Relaxed structures from a DFT study of these cases:
- Sn on Ga's site with added H near the interface of amorphous HfO2 on amorphous InGaZnO4
- Sn on Ga's site near the interface of amorphous HfO2 on amorphous InGaZnO4

They can include metastable forms and reference structures, such as a clean host or a free molecule. Learned potentials proposed many of the starting structures, and made any amorphous part.

A periodic cell (Ga19HHf40In20O160SnZn20), relaxed in HSE06:
261
Lattice="11 0 0 0 11 0 0 0 26.3517" pbc="T T T"
O 7.94 1.101 0.023
O 6.033 8.478 0.063
In 1.648 9.381 0.261
O 4.293 5.79 0.381
O 5.184 0.169 0.513
O 3.372 8.34 0.631
Ga 0.76 4.325 0.716
O 10.321 5.623 0.844
In 9.643 2.013 0.949
Zn 5.133 2.105 1.028
O 0.104 8 1.137
O 7.176 5.459 1.364
Zn 6.906 7.45 1.508
O 7.707 9.816 1.464
In 4.813 9.597 1.774
O 0.706 10.292 1.932
Zn 7.197 0.624 1.999
In 1.865 1.035 1.983
O 0.666 2.808 1.99
O 1.745 5.372 1.964
In 9.661 9.45 1.987
Ga 8.886 5.511 2.136
In 3.543 6.629 2.121
O 3.583 2.168 2.264
O 6.503 2.479 2.409
O 8.675 7.42 2.382
Ga 0.591 6.791 2.468
O 9.187 3.721 2.636
O 9.18 0.926 2.739
Zn 6.128 4.392 2.676
O 5.269 7.772 2.687
O 3.232 10.467 2.848
Zn 2.866 3.811 2.903
O 1.957 7.833 3.1
O 4.396 4.936 3.383
O 5.905 10.805 3.408
Ga 1.715 9.619 3.62
Zn 4.318 0.963 3.723
Zn 8.08 2.44 3.74
O 10.437 5.971 3.654
In 0.011 3.882 3.817
O 7.128 5.678 3.916
O 10.174 9.213 4.035
O 1.23 0.553 4.14
In 10.198 0.342 4.649
O 1.916 4.018 4.597
In 5.67 7.076 4.603
In 9.054 7.43 4.587
Ga 6.854 10.246 4.872
O 3.634 6.799 5.014
O 7.213 8.459 5.019
O 10.269 2.579 5.214
O 6.984 3.003 5.24
O 8.221 0.447 5.317
O 3.772 1.754 5.41
Ga 7.221 4.76 5.508
O 2.145 9.427 5.465
In 3.581 4.786 5.559
O 8.707 5.733 5.947
In 2.067 0.649 6.121
Zn 5.468 2.076 6.153
Ga 3.038 8.001 6.213
O 5.961 0.006 6.319
O 5.691 5.509 6.261
O 0.05 10.766 6.549
O 4.765 8.422 6.816
Ga 10.658 3.049 6.949
O 9.758 7.883 6.856
Zn 0.518 8.868 6.882
Ga 7.778 0.936 7.097
H 9.14 8.601 7.062
O 1.784 7.422 7.4
O 10.906 4.772 7.531
Ga 4.906 10.106 7.524
O 1.043 1.957 7.622
O 3.231 4.568 7.585
Zn 5.655 6.878 7.665
O 3.174 10.718 7.742
O 6.497 2.144 7.795
O 9.212 2.139 7.767
Sn 9.138 5.944 7.891
O 8.525 10.488 8.028
Zn 1.605 5.601 8.097
In 10.421 0.396 8.463
O 7.395 7.222 8.581
O 0.644 9.559 8.919
In 7.848 3.527 8.955
O 5.819 10.386 9.064
Zn 2.041 2.306 9.194
O 4.593 6.48 9.226
Ga 4.181 4.579 9.266
In 7.591 9.189 9.313
Ga 2.418 10.043 9.314
Zn 5.555 1.41 9.485
O 10.305 6.657 9.487
O 3.946 2.721 9.574
O 6.074 4.504 10.068
O 2.454 5.414 10.105
Ga 10.94 8.338 10.137
O 3.661 8.932 10.057
O 2.174 0.509 10.325
O 7.228 2.019 10.309
O 10.117 0.895 10.416
Ga 3.192 7.152 10.544
In 6.325 6.57 10.593
O 9.295 9.027 10.618
O 8.977 3.944 10.875
Ga 9.651 5.665 10.934
O 1.359 2.79 10.967
O 6.489 8.694 11.04
O 1.45 7.907 11.113
Ga 4.965 9.82 11.149
O 5.047 0.656 11.286
In 8.356 0.739 11.407
Zn 0.665 0.594 11.585
In 3.416 1.872 11.587
Ga 1.737 4.435 11.634
Zn 6.912 3.447 11.73
O 8.175 6.465 11.652
O 4.533 6.718 11.851
O 0.092 5.266 11.974
O 3.463 3.926 12.245
In 9.936 3.228 12.608
In 8.638 8.46 12.557
O 0.278 9.91 12.567
Ga 4.474 5.251 12.91
O 4.374 9.445 12.87
O 7.937 2.167 12.962
Ga 1.089 8.303 12.987
O 8.012 10.499 12.976
O 10.79 1.5 13.219
O 6.202 4.567 13.186
O 2.656 1.018 13.318
O 10.424 7.479 13.396
O 2.063 6.691 13.488
O 1.099 3.855 13.658
Zn 5.661 8.426 13.744
Zn 7.772 5.835 13.776
O 7.327 7.685 13.9
O 9.406 4.644 14.032
Zn 10.277 10.681 13.966
Hf 0.291 5.727 14.171
Zn 3.308 10.34 14.165
Hf 1.445 2.07 14.509
Hf 7.384 0.968 14.62
O 4.308 5.555 14.743
O 1.905 8.864 14.735
O 5.628 2.255 15.095
Hf 3.068 7.178 15.299
Hf 5.687 4.234 15.408
O 8.92 10.867 15.35
O 0.622 0.288 15.516
O 4.779 8.261 15.486
O 8.415 2.351 15.718
O 7.366 5.175 15.702
O 6.04 10.826 15.729
O 1.704 5.692 15.845
O 2.871 2.619 15.874
O 10.248 5.993 15.95
O 0.08 2.762 15.962
O 3.247 10.798 16.064
Hf 9.217 4.259 16.2
Hf 9.947 1.14 16.544
Hf 4.522 1.235 16.55
Hf 1.33 9.732 16.701
O 7.57 7.817 16.908
Hf 6.026 9.096 16.97
O 10.839 8.246 17.109
O 2.444 7.867 17.157
O 5.4 4.328 17.347
Hf 1.766 3.319 17.51
Hf 0.641 6.41 17.451
O 10.908 4.318 17.685
O 10.361 10.567 17.771
O 5.89 1.523 18.033
O 8.335 4.572 17.968
O 5.195 7.501 18.034
Hf 6.791 6.085 18.121
Hf 9.035 8.671 18.097
O 9.304 1.906 18.296
O 3.478 2.268 18.279
O 7.576 10.079 18.279
O 2.159 10.256 18.387
O 4.939 10.055 18.497
O 2.129 5.119 18.566
O 1.015 1.944 18.687
Hf 3.554 8.52 19.014
Hf 5.237 3.246 19.165
O 8.162 7.148 19.227
Hf 9.832 3.684 19.287
O 10.615 6.173 19.312
Hf 9.853 0.365 19.637
Hf 6.301 0.266 19.675
Hf 2.596 0.83 19.7
O 5.858 5.287 19.705
O 1.69 7.755 19.686
O 10.006 9.083 19.896
O 6.851 2.537 20.197
O 4.586 1.291 20.378
Hf 1.382 5.75 20.362
O 8.667 4.719 20.508
O 3.022 9.928 20.615
O 8.15 0.06 20.679
O 0.617 0.162 20.652
O 9.802 2.115 20.714
O 0.399 4.043 20.739
O 4.265 7.615 20.666
O 4.169 3.847 20.791
Hf 9.267 6.61 20.904
Hf 0.83 9.103 21.009
O 2.298 2.017 21.383
O 6.01 9.954 21.417
Hf 4.654 5.747 21.57
Hf 7.502 3.62 21.75
O 0.153 7.041 21.728
O 7.957 7.82 21.833
Hf 0.411 2.245 21.89
O 2.536 5.943 21.972
Hf 4.136 2.358 22.328
O 6.481 5.269 22.28
Hf 4.203 9.261 22.255
Hf 7.923 9.765 22.287
O 10.104 9.561 22.515
O 2.085 8.706 22.591
O 8.909 5.584 22.813
O 4.074 0.269 22.853
O 6.19 2.456 22.907
O 8.822 2.839 23.091
O 5.063 7.447 23.076
O 4.131 4.293 23.206
Hf 1.516 6.984 23.421
O 0.618 0.823 23.46
O 0.449 3.399 23.543
Hf 7.223 6.775 23.545
O 8.539 0.137 23.911
O 7.235 8.828 24.025
O 3.225 2.127 24.305
Hf 9.71 4.393 24.255
Hf 10.416 10.386 24.322
Hf 7.448 1.914 24.451
O 0.076 6.021 24.546
O 3.96 9.325 24.491
O 6.14 0.337 24.604
O 2.923 6.375 24.666
O 5.847 5.931 24.845
Hf 4.141 0.281 24.888
O 0.628 8.634 24.882
Hf 1.198 2.042 25.024
Hf 3.888 4.4 25.166
O 8.479 6.46 25.172
O 8.143 3.647 25.322
Hf 4.54 7.47 25.286
Hf 7.315 10.02 25.745
O 5.399 3.179 25.817
Hf 10.141 7.282 25.808
O 9.29 9.237 25.774
O 10.825 0.727 25.921
O 10.641 3.287 25.926
O 2.162 3.713 26.011
Zn 6.742 4.721 26.047
O 2.387 0.404 26.157

A periodic cell (Ga19HHf40In20O160SnZn20, charge +1, net moment 1 μB), relaxed in HSE06:
261
Lattice="11 0 0 0 11 0 0 0 26.3517" pbc="T T T"
O 7.899 1.113 0.039
O 6.042 8.468 0.084
In 1.734 9.341 0.237
O 5.182 0.095 0.448
O 3.452 8.249 0.607
Ga 0.844 4.361 0.671
O 4.469 5.247 0.732
O 10.363 5.643 0.808
Zn 5.11 2.008 0.938
In 9.609 2.12 0.869
O 0.205 7.981 1.104
O 7.697 9.832 1.479
O 7.24 5.6 1.592
Zn 6.989 7.639 1.595
In 9.722 9.515 1.835
In 4.808 9.61 1.81
O 0.735 10.32 1.83
In 1.869 1.067 1.923
O 0.708 2.848 1.942
O 1.815 5.418 1.918
Zn 7.214 0.659 1.994
Zn 5.761 4.428 2.121
In 3.607 6.628 2.134
O 3.604 2.194 2.221
O 6.457 2.598 2.236
Ga 9.019 5.608 2.195
O 8.785 7.532 2.338
O 9.262 3.775 2.517
Ga 0.658 6.807 2.48
O 9.114 1.063 2.728
O 5.309 7.776 2.734
O 3.207 10.494 2.839
Zn 2.943 3.869 2.869
O 2 7.878 3.085
O 5.88 10.948 3.339
Zn 7.965 2.719 3.457
O 4.514 4.967 3.509
O 10.447 5.974 3.61
Ga 1.636 9.655 3.588
Zn 4.249 1.01 3.753
In 0.038 3.851 3.77
O 10.256 9.351 3.907
O 1.173 0.596 4.076
O 1.92 4.099 4.517
O 7.659 5.957 4.54
In 9.028 7.672 4.492
In 10.128 0.422 4.565
In 5.711 7.02 4.649
Ga 6.693 10.336 4.87
O 3.621 6.801 5.001
O 7.124 8.585 4.956
O 7.239 2.975 5.221
O 10.246 2.65 5.257
O 3.555 1.876 5.382
O 2.085 9.44 5.44
O 8.191 0.303 5.481
In 3.561 4.779 5.563
Ga 7.222 4.71 5.795
O 5.522 0.005 6.104
In 1.962 0.608 6.085
Ga 2.985 8 6.173
O 5.599 5.445 6.26
O 9.823 7.661 6.446
Ga 7.827 1.767 6.52
Zn 4.99 1.902 6.517
O 10.973 10.783 6.489
Zn 0.387 8.851 6.804
O 4.721 8.32 6.859
Ga 10.664 3.165 6.98
H 8.537 10.166 7.09
O 8.166 4.737 7.394
O 1.751 7.485 7.418
O 10.889 4.898 7.549
Ga 4.841 10.022 7.477
O 0.968 1.978 7.635
O 3.177 4.542 7.604
O 6.413 2.207 7.687
O 9.178 2.211 7.743
Zn 5.636 6.8 7.699
O 3.129 10.727 7.728
Sn 9.343 6.314 7.779
O 8.687 10.237 8.042
Zn 1.637 5.671 8.111
In 10.395 0.453 8.412
O 7.465 7.129 8.558
O 0.566 9.592 8.911
O 5.854 10.334 8.946
In 7.763 3.412 9.043
Zn 2.052 2.255 9.163
Ga 4.135 4.515 9.279
O 4.626 6.379 9.283
In 7.543 9.086 9.309
Ga 2.364 9.992 9.262
Zn 5.563 1.27 9.439
O 3.973 2.639 9.495
O 10.272 6.805 9.517
O 3.631 8.867 9.974
O 6.113 4.4 10.112
O 2.429 5.402 10.134
Ga 10.89 8.5 10.25
O 2.165 0.452 10.307
O 7.191 1.875 10.324
O 10.067 0.933 10.38
O 9.07 3.975 10.613
In 6.324 6.472 10.645
Ga 3.162 7.126 10.579
O 9.191 9.121 10.712
O 1.384 2.738 10.943
Ga 9.67 5.698 10.894
O 6.401 8.618 11.014
O 1.424 7.927 11.131
Ga 4.884 9.744 11.122
O 5.027 0.565 11.24
In 8.347 0.563 11.4
Zn 0.638 0.631 11.533
In 3.408 1.789 11.548
Ga 1.736 4.371 11.661
O 8.186 6.43 11.666
Zn 6.719 3.248 11.773
O 4.522 6.686 11.906
O 0.049 5.181 11.957
O 3.537 3.862 12.116
In 9.84 3.193 12.469
O 0.244 9.908 12.51
In 8.607 8.432 12.657
O 4.234 9.356 12.803
O 7.952 2.115 12.899
Ga 4.448 5.176 12.921
Ga 1.075 8.307 13
O 7.932 10.451 13.044
O 10.825 1.553 13.181
O 6.181 4.498 13.181
O 2.688 0.994 13.32
O 10.41 7.457 13.378
O 2.025 6.668 13.483
Zn 5.532 8.228 13.535
O 1.255 3.902 13.607
Zn 7.768 5.753 13.74
O 7.224 7.588 13.878
O 9.418 4.569 13.992
Zn 10.396 10.719 13.985
Hf 0.26 5.681 14.146
Zn 3.297 10.301 14.161
Hf 1.488 2.11 14.461
Hf 7.444 0.918 14.637
O 4.263 5.482 14.741
O 1.854 8.843 14.737
O 5.684 2.229 15.082
Hf 3 7.107 15.284
O 4.716 8.187 15.347
Hf 5.684 4.204 15.415
O 9.028 10.869 15.352
O 0.708 0.296 15.505
O 8.476 2.328 15.714
O 7.364 5.156 15.674
O 6.113 10.799 15.735
O 2.922 2.607 15.839
O 0.147 2.776 15.924
O 1.668 5.625 15.851
O 10.22 5.984 15.913
O 3.367 10.713 16.06
Hf 9.2 4.245 16.201
Hf 4.543 1.235 16.523
Hf 10.04 1.152 16.564
Hf 1.319 9.71 16.721
Hf 5.857 9.013 16.791
O 7.529 8.016 16.944
O 2.406 7.838 17.136
O 10.816 8.234 17.134
O 5.41 4.284 17.35
Hf 1.784 3.343 17.465
Hf 0.607 6.384 17.453
O 10.896 4.315 17.651
O 10.497 10.583 17.803
O 5.106 7.39 17.922
O 5.869 1.461 18.027
O 8.326 4.609 17.966
Hf 9.058 8.732 18.137
O 3.489 2.268 18.242
Hf 6.767 6.09 18.166
O 9.359 1.968 18.281
O 2.267 10.237 18.346
O 5.112 9.912 18.514
O 1.056 1.951 18.624
O 2.113 5.131 18.557
O 7.977 10.383 18.55
Hf 3.554 8.481 19.002
Hf 5.226 3.199 19.141
O 8.143 7.17 19.207
Hf 9.841 3.769 19.305
O 10.611 6.107 19.33
Hf 9.685 0.403 19.619
Hf 6.329 0.25 19.728
Hf 2.573 0.835 19.651
O 5.873 5.267 19.718
O 1.683 7.751 19.689
O 10.001 8.917 19.968
O 6.856 2.495 20.142
O 4.571 1.282 20.344
Hf 1.397 5.747 20.381
O 0.525 0.153 20.599
O 8.663 4.774 20.552
O 4.271 7.584 20.643
O 3.002 9.92 20.599
O 9.72 2.179 20.726
O 0.441 4.012 20.716
O 4.154 3.843 20.764
O 8.125 0.163 20.904
Hf 9.288 6.694 20.911
Hf 0.813 9.101 21.032
O 2.28 1.986 21.34
O 6.001 9.93 21.416
Hf 4.679 5.711 21.571
Hf 7.512 3.552 21.708
Hf 0.395 2.195 21.836
O 0.197 7.016 21.756
O 7.923 7.839 21.855
O 2.567 5.915 22.004
Hf 4.194 9.269 22.203
Hf 4.115 2.355 22.285
O 6.51 5.224 22.298
Hf 7.912 9.796 22.383
O 2.103 8.67 22.592
O 10.08 9.538 22.561
O 4.056 0.265 22.805
O 6.147 2.43 22.831
O 8.96 5.67 22.853
O 5.074 7.425 23.059
O 8.696 2.886 23.198
O 4.17 4.3 23.207
O 0.612 0.806 23.435
O 0.397 3.369 23.482
Hf 7.25 6.755 23.509
Hf 1.594 6.948 23.459
O 8.525 0.085 24.011
O 7.195 8.777 24.088
O 3.204 2.126 24.235
Hf 9.72 4.388 24.255
Hf 10.415 10.406 24.349
O 3.972 9.344 24.437
O 6.139 0.309 24.544
O 0.12 6.012 24.546
Hf 7.252 2.047 24.563
Hf 4.143 0.321 24.83
O 3.019 6.378 24.813
O 5.831 5.913 24.921
O 0.658 8.63 24.882
Hf 1.2 2.069 24.976
Hf 4.033 4.338 25.185
O 8.475 6.457 25.219
Hf 4.62 7.582 25.181
O 8.192 3.688 25.483
O 5.489 2.905 25.59
Hf 7.311 10.056 25.745
Hf 10.199 7.282 25.811
O 10.811 0.799 25.908
O 10.709 3.347 25.885
O 2.226 3.715 25.947
O 9.324 9.24 25.853
O 2.405 0.39 26.105
Zn 7.118 5.127 26.107

A periodic cell (Ga20Hf40In20O160Zn20), relaxed in r2SCAN:
260
Lattice="11 0 0 0 11 0 0 0 26.3517" pbc="T T T"
O 7.875 1.085 0.048
O 6.049 8.398 0.085
In 1.754 9.306 0.239
O 5.193 0.037 0.421
O 3.47 8.201 0.624
Ga 0.835 4.35 0.676
O 4.479 5.193 0.752
Zn 5.167 1.945 0.942
In 9.594 2.105 0.904
O 10.334 5.602 0.867
O 0.228 7.955 1.108
O 7.604 9.792 1.52
O 7.248 5.578 1.634
Zn 7.04 7.644 1.629
In 4.842 9.575 1.829
O 0.765 10.288 1.827
In 1.869 1.045 1.92
O 0.694 2.834 1.938
O 1.826 5.381 1.932
In 9.702 9.591 1.878
Zn 7.286 0.657 2.079
Zn 5.777 4.375 2.118
O 3.634 2.157 2.186
In 3.627 6.599 2.197
O 6.515 2.542 2.251
Ga 9.006 5.559 2.292
O 8.835 7.525 2.373
Ga 0.66 6.78 2.477
O 9.28 0.776 2.576
O 9.202 3.676 2.629
O 5.354 7.745 2.756
O 3.206 10.444 2.837
Zn 2.987 3.827 2.853
O 2.003 7.838 3.112
O 5.869 10.923 3.378
O 4.546 4.918 3.512
O 10.481 5.921 3.637
Ga 1.58 9.622 3.597
Zn 4.219 0.955 3.727
Zn 7.819 2.851 3.687
In 0.103 3.827 3.785
O 10.392 9.317 3.944
O 1.213 0.628 4.082
O 2.01 4.022 4.526
O 7.743 5.946 4.548
In 10.157 0.453 4.59
In 9.133 7.644 4.558
In 5.801 7.069 4.691
Ga 6.812 10.359 4.848
O 7.239 8.613 4.937
O 3.673 6.815 4.972
O 10.271 2.633 5.223
O 8.179 0.566 5.269
O 6.863 3.146 5.274
O 3.715 1.751 5.401
O 2.071 9.44 5.444
In 3.657 4.785 5.551
Ga 7.29 4.794 5.92
In 2 0.631 6.097
Ga 3.009 8.015 6.141
Zn 5.387 2.126 6.151
O 5.931 0.073 6.325
O 5.661 5.592 6.32
O 9.918 7.545 6.502
O 10.963 10.768 6.497
O 4.742 8.469 6.755
Zn 0.398 8.828 6.776
Ga 10.644 3.074 6.965
Ga 7.738 0.986 7.065
O 0.082 4.792 7.435
O 8.341 4.912 7.44
O 1.818 7.45 7.414
Ga 4.859 10.137 7.497
O 0.999 1.937 7.636
O 3.284 4.489 7.577
Ga 9.762 6.116 7.607
Zn 5.564 6.965 7.717
O 3.128 10.743 7.721
O 6.44 2.189 7.78
O 9.186 2.182 7.76
Zn 1.755 5.625 8.088
O 8.441 10.622 8.107
In 10.39 0.408 8.443
O 7.201 7.273 8.689
O 0.583 9.552 8.848
In 7.798 3.451 8.936
O 5.727 10.39 9.077
Zn 2.027 2.271 9.186
Ga 4.205 4.524 9.262
O 4.515 6.43 9.254
O 10.254 6.691 9.345
In 7.555 9.193 9.269
Ga 2.366 9.999 9.261
Zn 5.511 1.38 9.466
O 3.932 2.673 9.569
O 6.099 4.465 10.018
O 3.63 8.893 9.993
O 2.4 5.39 10.111
Ga 10.892 8.348 10.084
O 2.164 0.462 10.309
O 7.185 1.958 10.316
O 10.104 0.943 10.418
In 6.331 6.582 10.545
Ga 3.152 7.133 10.532
O 9.036 3.965 10.586
O 9.267 9.048 10.62
Ga 9.634 5.691 10.783
O 1.336 2.752 10.967
O 1.389 7.896 11.077
O 6.485 8.757 11.106
Ga 4.915 9.835 11.087
O 5.067 0.661 11.33
In 8.327 0.631 11.367
Zn 0.655 0.602 11.568
In 3.398 1.831 11.586
Ga 1.706 4.41 11.64
O 8.179 6.422 11.624
Zn 6.761 3.319 11.719
O 0.004 5.219 11.912
O 4.544 6.735 11.876
O 3.489 3.908 12.158
In 9.878 3.217 12.434
In 8.565 8.43 12.555
O 0.288 9.943 12.57
O 4.21 9.395 12.763
O 7.943 2.152 12.903
Ga 4.466 5.218 12.883
Ga 1.054 8.314 12.96
O 8.086 10.489 13.037
O 6.189 4.515 13.147
O 10.775 1.541 13.204
O 2.65 1 13.335
O 2.011 6.679 13.448
O 10.384 7.477 13.364
Zn 5.503 8.226 13.451
O 1.167 3.906 13.592
Zn 7.765 5.777 13.702
O 7.201 7.605 13.848
Zn 10.259 10.701 13.948
O 9.387 4.588 13.982
Hf 0.219 5.715 14.125
Zn 3.282 10.3 14.144
Hf 1.428 2.11 14.455
Hf 7.431 0.964 14.621
O 4.26 5.505 14.714
O 1.844 8.84 14.742
O 5.661 2.249 15.051
Hf 2.987 7.117 15.262
O 4.703 8.205 15.302
Hf 5.676 4.227 15.385
O 8.973 10.873 15.399
O 0.674 0.308 15.522
O 8.437 2.35 15.721
O 7.346 5.196 15.675
O 6.09 10.821 15.711
O 2.883 2.613 15.831
O 1.649 5.636 15.835
O 0.097 2.791 15.925
O 10.199 6.011 15.91
O 3.356 10.715 16.049
Hf 9.192 4.26 16.188
Hf 4.521 1.255 16.497
Hf 10.011 1.153 16.572
Hf 5.832 9.031 16.749
Hf 1.304 9.722 16.699
O 7.516 8.053 16.918
O 2.4 7.838 17.135
O 10.803 8.252 17.132
O 5.379 4.267 17.322
Hf 0.603 6.402 17.446
Hf 1.764 3.351 17.458
O 10.885 4.336 17.645
O 10.467 10.593 17.832
O 5.084 7.389 17.888
O 5.843 1.457 18.014
O 8.31 4.617 17.958
Hf 6.746 6.097 18.13
Hf 9.038 8.749 18.13
O 3.463 2.273 18.243
O 9.331 1.993 18.289
O 2.25 10.248 18.335
O 5.1 9.904 18.51
O 1.023 1.962 18.627
O 2.112 5.135 18.556
O 7.96 10.401 18.568
Hf 3.539 8.48 18.982
Hf 5.207 3.204 19.125
O 8.113 7.172 19.183
Hf 9.826 3.802 19.301
O 10.595 6.102 19.327
Hf 9.648 0.44 19.625
Hf 2.548 0.839 19.645
Hf 6.303 0.244 19.726
O 5.847 5.274 19.688
O 1.66 7.756 19.685
O 9.974 8.851 19.983
O 6.841 2.493 20.126
O 4.55 1.276 20.343
Hf 1.393 5.751 20.383
O 8.636 4.795 20.549
O 0.481 0.152 20.6
O 4.255 7.577 20.628
O 2.976 9.919 20.601
O 9.673 2.216 20.744
O 0.434 4.018 20.719
O 4.133 3.839 20.756
O 8.102 0.172 20.926
Hf 9.273 6.719 20.898
Hf 0.787 9.099 21.04
O 2.255 1.981 21.347
O 5.976 9.92 21.415
Hf 4.676 5.705 21.56
Hf 7.529 3.52 21.7
Hf 0.368 2.207 21.848
O 0.181 7.003 21.769
O 7.887 7.832 21.851
O 2.561 5.912 22.011
Hf 4.169 9.255 22.202
Hf 4.104 2.35 22.28
O 6.508 5.198 22.283
Hf 7.889 9.791 22.398
O 2.084 8.659 22.6
O 10.059 9.523 22.566
O 4.03 0.251 22.799
O 6.145 2.409 22.82
O 8.958 5.67 22.864
O 5.066 7.403 23.053
O 8.706 2.867 23.211
O 4.169 4.288 23.208
O 0.591 0.797 23.431
O 0.393 3.378 23.491
Hf 7.24 6.733 23.513
Hf 1.569 6.933 23.477
O 8.52 0.084 24.019
O 7.193 8.758 24.101
O 3.195 2.124 24.228
Hf 9.698 4.388 24.278
O 3.961 9.324 24.448
Hf 10.401 10.394 24.366
O 6.133 0.277 24.516
Hf 7.258 2.014 24.562
O 0.105 5.999 24.593
Hf 4.136 0.314 24.826
O 3.002 6.352 24.822
O 5.818 5.872 24.921
O 0.632 8.611 24.884
Hf 1.185 2.053 24.981
Hf 4.033 4.297 25.191
O 8.457 6.435 25.241
Hf 4.61 7.552 25.19
O 8.158 3.679 25.494
O 5.475 2.842 25.587
Hf 7.269 10.036 25.775
O 10.809 0.779 25.911
O 10.688 3.33 25.893
O 2.215 3.697 25.949
Hf 10.175 7.274 25.86
O 9.3 9.242 25.903
O 2.405 0.38 26.093
Zn 7.108 5.136 26.141
